Relaxed crystal structures

K3Cu8Te10 (Immm), relaxed in r2SCAN:
{"group": "Immm", "cell": {"a": 6.922, "b": 6.938, "c": 23.318}, "sites": [["K", "2a", 0, 0, 0], ["K", "4j", 0.5, 0, 0.7221], ["Te", "4j", 0.5, 0, 0.5616], ["Te", "4h", 0, 0.7074, 0.5], ["Te", "8m", 0.2034, 0, 0.1477], ["Te", "4i", 0, 0, 0.6708], ["Cu", "16o", 0.3082, 0.3075, 0.0939]]}

KCu4In4 (I4/m), relaxed in r2SCAN:
{"group": "I4/m", "cell": {"a": 9.729, "c": 4.377}, "sites": [["K", "2b", 0, 0, 0.5], ["Cu", "8h", 0.1943, 0.2843, 0], ["In", "8h", 0.3454, 0.0671, 0]]}

KCu4Te5 (Immm), relaxed in r2SCAN:
{"group": "Immm", "cell": {"a": 6.858, "b": 6.853, "c": 23.476}, "sites": [["K", "4i", 0, 0, 0.279], ["Cu", "16o", 0.1936, 0.3065, 0.4072], ["Te", "4e", 0.205, 0, 0], ["Te", "4i", 0, 0, 0.4396], ["Te", "4j", 0.5, 0, 0.1692], ["Te", "8l", 0, 0.2949, 0.1487]]}

KCu4Te4Se (Immm), relaxed in r2SCAN:
{"group": "Immm", "cell": {"a": 6.809, "b": 6.772, "c": 23.33}, "sites": [["K", "4i", 0, 0, 0.2825], ["Cu", "16o", 0.194, 0.3077, 0.4052], ["Te", "4e", 0.205, 0, 0], ["Te", "4i", 0, 0, 0.4391], ["Se", "4j", 0.5, 0, 0.1617], ["Te", "8l", 0, 0.2927, 0.152]]}

K2Li4Cu9Si5 (P4/nmm), relaxed in r2SCAN:
{"group": "P4/nmm", "origin": 2, "cell": {"a": 4.037, "c": 40.778}, "sites": [["Cu", "2a", 0.75, 0.25, 0], ["Cu", "4f", 0.75, 0.25, 0.0698], ["Cu", "4f", 0.75, 0.25, 0.1395], ["Cu", "4f", 0.75, 0.25, 0.2092], ["Cu", "4f", 0.75, 0.25, 0.2799], ["Si", "2c", 0.25, 0.25, 0.035], ["Si", "2c", 0.25, 0.25, 0.8952], ["Si", "2c", 0.25, 0.25, 0.1747], ["Si", "2c", 0.25, 0.25, 0.7551], ["Si", "2c", 0.25, 0.25, 0.3101], ["Li", "2c", 0.25, 0.25, 0.9651], ["Li", "2c", 0.25, 0.25, 0.1046], ["Li", "2c", 0.25, 0.25, 0.8258], ["Li", "2c", 0.25, 0.25, 0.2443], ["K", "2c", 0.25, 0.25, 0.648], ["K", "2c", 0.25, 0.25, 0.4524]]}

KCu3Sb5 (P6/mmm), relaxed in r2SCAN:
{"group": "P6/mmm", "cell": {"a": 5.435, "c": 9.028}, "sites": [["K", "1a", 0, 0, 0], ["Cu", "3g", 0.5, 0, 0.5], ["Sb", "1b", 0, 0, 0.5], ["Sb", "4h", "1/3", "2/3", 0.2478]]}

KCu3Te3 (Pm-3n), relaxed in r2SCAN:
{"group": "Pm-3n", "cell": {"a": 7.247}, "sites": [["K", "2a", 0, 0, 0], ["Cu", "6c", 0.25, 0, 0.5], ["Te", "6d", 0.25, 0.5, 0]]}

KCu3Se3 (Pm-3n), relaxed in PBEsol:
{"group": "Pm-3n", "cell": {"a": 6.711}, "sites": [["K", "2a", 0, 0, 0], ["Cu", "6c", 0.25, 0, 0.5], ["Se", "6d", 0.25, 0.5, 0]]}
